Relaxed structures from a DFT study of the gas-phase protolysis Rh(acac)(cod) + HI → Rh(cod)I + Hacac; Hacac: acetylacetone (enol), acac: acetylacetonate, cod: 1,5-cyclooctadiene

They can include metastable forms and fragments. Learned potentials proposed many of the starting structures.

A free molecule (8 C, 12 H, 1 I and 1 Rh atoms, singlet), relaxed in ωB97X-D3(BJ):
22
pbc="F F F"
Rh -0.728 -0.446 -1.578
C -1.564 -0.153 0.363
H -2.65 -0.116 0.209
C -0.951 -1.412 0.281
H -1.607 -2.272 0.081
C 0.412 -1.763 0.845
H 0.359 -1.889 1.941
H 0.695 -2.744 0.434
C 1.483 -0.728 0.46
H 2.466 -1.219 0.407
H 1.576 0.051 1.231
C 1.179 -0.076 -0.885
H 1.871 -0.322 -1.698
C 0.458 1.143 -1.026
H 0.673 1.734 -1.923
C -0.163 1.93 0.109
H 0.616 2.51 0.638
H -0.844 2.668 -0.341
C -0.951 1.038 1.083
H -1.75 1.626 1.56
H -0.308 0.683 1.902
I -0.273 -0.243 -4.092

The products' complex (13 C, 20 H, 1 I, 2 O and 1 Rh atoms, singlet), relaxed in ωB97X-D3(BJ):
37
pbc="F F F"
Rh -0.415 0.509 0.797
C -1.021 1.112 -2.44
H -1.889 1.573 -1.939
H -1.078 1.284 -3.523
H -0.123 1.583 -2.016
C -1.043 -0.344 -2.094
O -0.718 -0.711 -0.93
C -1.458 -1.317 -3.059
H -1.714 -0.993 -4.066
C -1.587 -2.648 -2.729
C -2.056 -3.695 -3.687
H -2.254 -3.274 -4.68
H -1.296 -4.487 -3.765
H -2.975 -4.157 -3.293
O -1.312 -3.115 -1.525
C 0.053 2.099 2.096
H -0.743 2.838 1.958
C -0.279 0.957 2.841
H -1.298 0.908 3.239
C 0.706 0.019 3.509
H 0.155 -0.898 3.77
H 1.057 0.451 4.465
C 1.89 -0.347 2.6
H 2.721 0.362 2.73
H 2.287 -1.332 2.892
C 1.476 -0.387 1.136
H 1.425 -1.384 0.682
C 1.608 0.702 0.257
H 1.677 0.462 -0.812
C 2.122 2.078 0.629
H 3.225 2.075 0.709
H 1.876 2.757 -0.203
C 1.477 2.612 1.918
H 1.462 3.712 1.893
H 2.079 2.341 2.799
I -3 0.991 0.806
H -1.037 -2.337 -0.968

The reactants' complex (13 C, 20 H, 1 I, 2 O and 1 Rh atoms, singlet), relaxed in ωB97X-D3(BJ):
37
pbc="F F F"
Rh -0.174 0.095 0.12
C 0.131 1.001 -4.087
H -0.099 0.433 -4.998
H 1.199 1.271 -4.092
H -0.447 1.937 -4.074
C -0.152 0.219 -2.827
O -0.061 0.895 -1.753
C -0.464 -1.149 -2.926
H -0.496 -1.575 -3.928
C -0.751 -2.016 -1.857
C -1.08 -3.46 -2.15
H -2.006 -3.736 -1.624
H -1.19 -3.66 -3.224
H -0.271 -4.09 -1.747
O -0.75 -1.714 -0.62
C 0.974 1.689 0.948
H 1.637 2.023 0.143
C -0.371 2.061 0.845
H -0.65 2.659 -0.03
C -1.377 2.069 1.979
H -1.25 2.976 2.599
H -2.379 2.145 1.527
C -1.313 0.801 2.847
H -0.599 0.93 3.674
H -2.292 0.629 3.318
C -0.927 -0.427 2.033
H -1.727 -1.145 1.822
C 0.389 -0.887 1.914
H 0.528 -1.937 1.632
C 1.597 -0.214 2.535
H 2.495 -0.693 2.118
H 1.619 -0.411 3.623
C 1.654 1.3 2.256
H 2.706 1.62 2.216
H 1.199 1.868 3.082
I 3.056 -1.043 -0.994
H 1.641 -0.463 -0.303
